Relaxed structures from a DFT study of the reaction O-H* + SiMe3(NMe2) → O-SiMe3* + HNMe2 (first ligand exchange) on hydroxylated α-Al2O3(0001), with 15.3 bridging OH per nm²

They can include metastable forms and reference structures, such as a clean host or a free molecule. Learned potentials proposed many of the starting structures, and made any amorphous part.

A slab (Al49C5H36NO84Si), relaxed in r2SCAN+rVV10 with the first 35 atoms held:
176
Lattice="12.5758 0 0 -6.2879 10.891 0 0 0 25" pbc="T T F"
Al 0.001 0 6
Al 8.085 1.556 6
Al 3.594 3.112 6
Al -0.897 4.668 6
Al 7.187 6.224 6
Al 2.696 7.78 6
Al -1.796 9.335 6
O 11.002 0.59 6.137
O 1.299 1.069 6.137
O 3.871 1.453 6.137
O 6.511 2.146 6.137
O 9.383 2.625 6.137
O -0.621 3.009 6.137
O 2.019 3.702 6.137
O 4.892 4.181 6.137
O 7.464 4.565 6.137
O -2.472 5.258 6.137
O 0.401 5.737 6.137
O 2.972 6.121 6.137
O 5.612 6.814 6.137
O -4.091 7.293 6.137
O -1.519 7.677 6.137
O 1.121 8.369 6.137
O 3.994 8.848 6.137
O 6.565 9.233 6.137
O -3.37 9.925 6.137
O -0.498 10.404 6.137
O 2.074 10.789 6.137
Al 5.391 1.038 7.002
Al 0.899 2.594 7.002
Al 8.984 4.149 7.002
Al 4.492 5.705 7.002
Al 0.001 7.261 7.002
Al -4.491 8.817 7.002
Al 3.594 10.373 7.002
Al 2.695 0.519 7.281
Al 10.78 2.075 7.281
Al 6.289 3.631 7.281
Al 1.797 5.187 7.281
Al -2.694 6.743 7.28
Al 5.39 8.298 7.281
Al 0.899 9.854 7.281
O 4.275 0.066 8.28
O 6.789 0.559 8.278
O 9.598 0.933 8.279
O -0.216 1.621 8.281
O 2.297 2.115 8.278
O 5.107 2.488 8.279
O 7.869 3.177 8.281
O 10.382 3.671 8.278
O 0.615 4.043 8.277
O 3.376 4.733 8.281
O 5.89 5.227 8.278
O 8.699 5.6 8.279
O -1.116 6.29 8.278
O 1.399 6.783 8.277
O 4.208 7.157 8.28
O 6.97 7.845 8.281
O -3.093 8.339 8.278
O -0.284 8.713 8.278
O 2.48 9.401 8.28
O 4.992 9.894 8.279
O -4.775 10.268 8.279
Al -0.895 4.668 9.148
Al -1.794 9.334 9.149
Al 8.086 1.554 9.151
Al 3.594 3.11 9.151
Al 7.187 6.222 9.15
Al 2.696 7.779 9.154
Al -6.287 10.89 9.151
Al 5.387 1.039 9.611
Al 0.896 2.594 9.611
Al 8.981 4.15 9.611
Al 4.487 5.706 9.612
Al -0.001 7.261 9.61
Al -4.494 8.818 9.611
Al 3.591 10.372 9.612
O 8.361 0.12 10.466
O 11.185 0.477 10.469
O 1.112 0.964 10.466
O 3.869 1.677 10.463
O 6.696 2.033 10.468
O 9.197 2.52 10.466
O -0.621 3.231 10.466
O 2.2 3.587 10.47
O 4.706 4.075 10.464
O 7.463 4.788 10.464
O -2.291 5.145 10.468
O 0.21 5.626 10.452
O 2.97 6.344 10.464
O 5.797 6.7 10.468
O 8.298 7.188 10.466
O -1.52 7.902 10.463
O 1.305 8.261 10.465
O 3.806 8.744 10.469
O 6.564 9.456 10.464
O -3.188 9.814 10.468
O -0.684 10.301 10.466
Al 2.695 0.519 11.385
Al 10.78 2.074 11.386
Al 6.29 3.629 11.384
Al 1.795 5.183 11.391
Al -2.694 6.742 11.383
Al 5.39 8.297 11.384
Al 0.901 9.85 11.385
Al 12.553 0.02 11.722
Al 8.063 1.575 11.722
Al 3.573 3.135 11.723
Al -0.917 4.686 11.715
Al 7.164 6.243 11.722
Al 2.671 7.788 11.731
Al -1.82 9.357 11.719
O 6.944 0.44 12.615
H 4.821 0.604 12.645
O 9.605 1.1 12.57
O -0.423 1.543 12.629
O 2.45 1.998 12.612
H 0.328 2.159 12.65
O 5.117 2.65 12.563
O 7.662 3.096 12.629
O -2.041 3.556 12.612
O 0.614 4.231 12.59
O 3.167 4.649 12.624
O 6.042 5.108 12.612
O 8.707 5.769 12.571
O -1.315 6.217 12.617
O 1.523 6.666 12.568
H -0.556 6.828 12.62
O 4.219 7.321 12.567
O 6.764 7.765 12.629
O -2.944 8.224 12.609
H 7.518 8.379 12.65
O -0.282 8.886 12.575
O 2.272 9.313 12.637
O 5.143 9.778 12.613
O -4.769 10.437 12.571
O -2.219 10.878 12.628
H 8.416 3.71 12.652
H 3.905 5.279 12.66
H 3.029 9.925 12.656
H 7.356 0.15 13.432
H 2.857 1.705 13.432
H -1.627 3.264 13.429
H 6.446 4.819 13.434
H -2.541 7.937 13.432
H 5.55 9.49 13.434
H 9.77 1.374 13.472
H 5.298 2.911 13.465
H 0.775 4.602 13.463
H 8.861 6.038 13.477
H 1.674 6.382 13.477
H 4.392 7.594 13.467
H -0.138 9.192 13.47
H -4.608 10.71 13.474
H 1.16 2.917 14.716
H -1.52 5.209 14.742
H 1.415 7.944 14.932
H 3.316 6.45 15.031
H -0.199 7.345 15.32
N 1.331 5.911 15.484
H 3.118 4.812 15.627
C 0.853 7.289 15.607
C 0.979 3.001 15.789
C -1.423 4.961 15.803
C 2.766 5.835 15.751
H -2.015 4.064 16.008
H 0.242 2.24 16.059
H 1.905 2.751 16.313
Si 0.357 4.689 16.297
H -1.868 5.776 16.38
H 0.962 7.685 16.629
H 3.025 6.187 16.762
C 0.515 4.845 18.159
H 1.543 4.69 18.493
H 0.193 5.828 18.512
H -0.107 4.099 18.661

A slab (Al49C5H36NO84Si), relaxed in r2SCAN+rVV10 with the first 35 atoms held:
176
Lattice="12.5758 0 0 -6.2879 10.891 0 0 0 25" pbc="T T F"
Al 0.001 0 6
Al 8.085 1.556 6
Al 3.594 3.112 6
Al -0.897 4.668 6
Al 7.187 6.224 6
Al 2.696 7.78 6
Al -1.796 9.335 6
O 11.002 0.59 6.137
O 1.299 1.069 6.137
O 3.871 1.453 6.137
O 6.511 2.146 6.137
O 9.383 2.625 6.137
O -0.621 3.009 6.137
O 2.019 3.702 6.137
O 4.892 4.181 6.137
O 7.464 4.565 6.137
O -2.472 5.258 6.137
O 0.401 5.737 6.137
O 2.972 6.121 6.137
O 5.612 6.814 6.137
O -4.091 7.293 6.137
O -1.519 7.677 6.137
O 1.121 8.369 6.137
O 3.994 8.848 6.137
O 6.565 9.233 6.137
O -3.37 9.925 6.137
O -0.498 10.404 6.137
O 2.074 10.788 6.137
Al 5.39 1.038 7.002
Al 0.899 2.594 7.002
Al 8.984 4.149 7.002
Al 4.492 5.705 7.002
Al 0.001 7.261 7.002
Al -4.49 8.817 7.002
Al 3.594 10.373 7.002
Al 2.696 0.519 7.281
Al 10.78 2.075 7.281
Al 6.289 3.631 7.281
Al 1.797 5.187 7.281
Al -2.694 6.742 7.281
Al 5.391 8.298 7.281
Al 0.899 9.854 7.28
O 4.276 0.065 8.28
O 6.789 0.559 8.278
O 9.598 0.933 8.278
O -0.216 1.621 8.281
O 2.297 2.115 8.277
O 5.107 2.488 8.278
O 7.868 3.177 8.281
O 10.382 3.671 8.278
O 0.614 4.045 8.279
O 3.376 4.733 8.28
O 5.89 5.228 8.278
O 8.699 5.6 8.28
O -1.115 6.289 8.281
O 1.399 6.783 8.278
O 4.209 7.156 8.279
O 6.97 7.844 8.282
O -3.092 8.338 8.279
O -0.283 8.712 8.279
O 2.479 9.4 8.28
O 4.993 9.894 8.278
O -4.774 10.268 8.279
Al -0.898 4.666 9.15
Al 2.697 7.778 9.149
Al 8.086 1.555 9.15
Al 3.595 3.111 9.15
Al 7.187 6.221 9.154
Al -1.795 9.334 9.151
Al -6.286 10.889 9.15
Al 5.388 1.039 9.611
Al 0.897 2.594 9.611
Al 8.977 4.151 9.613
Al 4.49 5.705 9.611
Al -0.002 7.262 9.611
Al -4.494 8.816 9.612
Al 3.592 10.374 9.61
O 8.361 0.121 10.462
O 11.187 0.478 10.468
O 1.112 0.965 10.465
O 3.868 1.674 10.459
O 6.693 2.03 10.472
O 9.199 2.519 10.463
O -0.622 3.233 10.464
O 2.201 3.588 10.469
O 4.705 4.074 10.46
O 7.459 4.788 10.466
O -2.289 5.146 10.468
O 0.214 5.633 10.466
O 2.971 6.346 10.462
O 5.794 6.701 10.471
O 8.298 7.188 10.468
O -1.52 7.901 10.465
O 1.304 8.258 10.468
O 3.807 8.745 10.465
O 6.564 9.456 10.464
O -3.187 9.813 10.469
O -0.683 10.301 10.467
Al 2.695 0.518 11.382
Al 10.782 2.074 11.384
Al 6.281 3.624 11.401
Al 1.798 5.184 11.385
Al -2.693 6.743 11.387
Al 5.392 8.297 11.387
Al 0.9 9.854 11.383
Al 12.554 0.021 11.722
Al 8.065 1.577 11.719
Al 3.58 3.128 11.719
Al -0.921 4.688 11.72
Al 7.164 6.24 11.728
Al 2.672 7.799 11.718
Al -1.817 9.359 11.723
O 6.954 0.44 12.624
H 4.813 0.618 12.647
O 9.608 1.098 12.565
O -0.422 1.542 12.629
O 2.451 1.998 12.612
O 5.108 2.673 12.583
O 7.673 3.102 12.616
O -2.043 3.554 12.61
H 8.423 3.72 12.632
O 0.618 4.216 12.576
O 3.173 4.659 12.613
O 6.035 5.113 12.609
H 3.931 5.268 12.625
O 8.709 5.767 12.569
O -1.319 6.21 12.629
O 1.552 6.666 12.614
O 4.211 7.333 12.574
O 6.765 7.765 12.63
O -2.94 8.225 12.612
O -0.275 8.882 12.569
O 2.276 9.322 12.627
O 5.145 9.778 12.613
H 3.033 9.933 12.642
O -4.768 10.437 12.569
O -2.218 10.882 12.627
H 0.331 2.157 12.658
H -0.566 6.824 12.65
H 7.519 8.378 12.651
H 7.399 0.124 13.414
H 2.871 1.699 13.422
H -1.64 3.265 13.432
H 6.386 4.801 13.446
H 1.964 6.378 13.433
H -2.54 7.936 13.435
H 5.553 9.488 13.433
H 9.785 1.354 13.469
H 5.206 2.952 13.511
H 0.75 4.514 13.476
H 8.874 6.023 13.476
H 4.35 7.64 13.47
H -0.113 9.155 13.472
H -4.607 10.713 13.471
H 2.412 3.614 14.658
H 4.717 5.909 14.677
H 5.726 1.098 14.861
H 7.39 2.892 15.001
H 4.089 1.379 15.441
N 5.36 3.061 15.514
C 5.138 1.622 15.62
C 2.475 3.621 15.748
H 6.937 4.449 15.695
C 6.767 3.371 15.76
C 4.561 5.867 15.757
H 3.717 6.518 16.008
H 2.169 2.644 16.13
H 1.756 4.353 16.13
H 5.444 6.281 16.248
Si 4.19 4.116 16.29
H 5.416 1.226 16.61
H 7.099 3.039 16.756
C 4.317 3.989 18.157
H 4.11 2.974 18.505
H 5.313 4.265 18.512
H 3.6 4.654 18.645

A slab (Al49C3H29O84Si), relaxed in r2SCAN+rVV10 with the first 35 atoms held:
166
Lattice="12.5758 0 0 -6.2879 10.891 0 0 0 25" pbc="T T F"
Al 0.001 0 6
Al 8.085 1.556 6
Al 3.594 3.112 6
Al -0.897 4.668 6
Al 7.187 6.224 6
Al 2.696 7.78 6
Al -1.796 9.335 6
O 11.002 0.59 6.137
O 1.299 1.069 6.137
O 3.871 1.453 6.137
O 6.511 2.146 6.137
O 9.383 2.625 6.137
O -0.621 3.009 6.137
O 2.019 3.702 6.137
O 4.892 4.181 6.137
O 7.464 4.565 6.137
O -2.472 5.258 6.137
O 0.401 5.737 6.137
O 2.972 6.121 6.137
O 5.612 6.814 6.137
O -4.091 7.293 6.137
O -1.519 7.677 6.137
O 1.121 8.369 6.137
O 3.994 8.848 6.137
O 6.565 9.233 6.137
O -3.37 9.925 6.137
O -0.498 10.404 6.137
O 2.074 10.789 6.137
Al 5.391 1.038 7.002
Al 0.899 2.594 7.002
Al 8.984 4.149 7.002
Al 4.492 5.705 7.002
Al 0.001 7.261 7.002
Al -4.491 8.817 7.002
Al 3.594 10.373 7.002
Al 2.696 0.519 7.279
Al 10.78 2.075 7.28
Al 6.289 3.631 7.28
Al 1.797 5.19 7.283
Al -2.693 6.742 7.28
Al 5.39 8.298 7.281
Al 0.9 9.854 7.281
O 4.274 0.067 8.279
O 6.788 0.56 8.277
O 9.598 0.932 8.278
O -0.215 1.622 8.277
O 2.297 2.116 8.279
O 5.104 2.488 8.279
O 7.87 3.176 8.28
O 10.384 3.67 8.276
O 0.616 4.047 8.282
O 3.375 4.737 8.284
O 5.891 5.224 8.272
O 8.702 5.599 8.277
O -1.111 6.288 8.283
O 1.4 6.785 8.283
O 4.204 7.153 8.287
O 6.972 7.844 8.277
O -3.092 8.339 8.274
O -0.281 8.713 8.279
O 2.476 9.401 8.282
O 4.992 9.893 8.275
O -4.775 10.269 8.277
Al 0 0.001 9.144
Al 3.592 3.115 9.146
Al 7.188 6.217 9.146
Al -1.793 9.334 9.146
Al 8.087 1.554 9.151
Al -0.896 4.667 9.155
Al 2.692 7.782 9.167
Al 5.388 1.039 9.609
Al 0.9 2.601 9.611
Al 8.988 4.147 9.61
Al 4.484 5.708 9.614
Al 0.001 7.263 9.618
Al -4.491 8.812 9.605
Al 3.587 10.369 9.61
O 5.809 6.693 10.45
O 8.359 0.12 10.463
O 11.184 0.472 10.463
O 1.106 0.967 10.469
O 3.863 1.677 10.47
O 6.696 2.033 10.467
O 9.2 2.518 10.467
O -0.622 3.223 10.457
O 2.21 3.593 10.471
O 4.718 4.074 10.455
O 7.47 4.784 10.461
O -2.278 5.139 10.465
O 0.225 5.648 10.491
O 2.956 6.347 10.489
O 8.305 7.184 10.459
O -1.526 7.904 10.455
O 1.305 8.252 10.487
O 3.803 8.742 10.46
O 6.563 9.451 10.453
O -3.191 9.817 10.46
O -0.688 10.304 10.461
Al 2.685 0.517 11.373
Al 10.785 2.07 11.384
Al 6.3 3.626 11.383
Al 1.814 5.208 11.436
Al -2.688 6.737 11.379
Al 5.394 8.284 11.367
Al 0.9 9.854 11.388
Al 8.067 1.572 11.723
Al 3.593 3.136 11.701
Al -0.897 4.678 11.726
Al 7.173 6.239 11.716
Al -1.826 9.366 11.713
Al 6.249 10.874 11.712
Al 2.679 7.794 11.761
O 4.261 7.307 12.501
O -0.286 8.889 12.542
O 4.047 0.006 12.618
O 6.937 0.445 12.606
H 4.804 0.617 12.648
O 9.611 1.102 12.568
O -0.431 1.497 12.639
H 0.406 1.976 12.634
O 2.399 2.054 12.622
O 5.114 2.647 12.568
O 7.669 3.096 12.625
O -2.013 3.546 12.615
H 8.42 3.713 12.646
O 0.649 4.316 12.575
O 3.209 4.644 12.609
O 6.053 5.105 12.611
H 3.95 5.272 12.634
O 8.715 5.762 12.562
O -1.319 6.214 12.613
H -0.59 6.855 12.613
O 6.776 7.761 12.614
O -2.949 8.23 12.6
H 7.538 8.364 12.633
O 2.278 9.33 12.635
O 5.131 9.755 12.598
O -4.769 10.446 12.552
H 3.034 9.942 12.653
O 1.636 6.693 12.793
H 1.064 3.529 12.932
H 7.312 0.159 13.442
H -1.622 3.276 13.45
H 6.464 4.815 13.43
H 4.469 7.428 13.424
H -2.573 7.956 13.439
H 5.497 9.459 13.435
H 9.771 1.36 13.475
H 2.785 1.754 13.451
H 5.262 2.939 13.467
H 8.887 6.01 13.469
H -0.137 9.106 13.461
H -4.582 10.616 13.474
Si 1.637 6.593 14.447
H 1.857 4.143 14.916
H -0.608 7.642 14.908
H 0.168 4.668 15.035
H 4.086 6.371 15.017
H 3.582 8.09 15.022
H 0.71 8.838 15.11
C 1.201 4.952 15.237
C 0.421 7.791 15.244
C 3.275 7.066 15.251
H 1.317 5.073 16.319
H 3.126 7.021 16.334
H 0.435 7.603 16.321
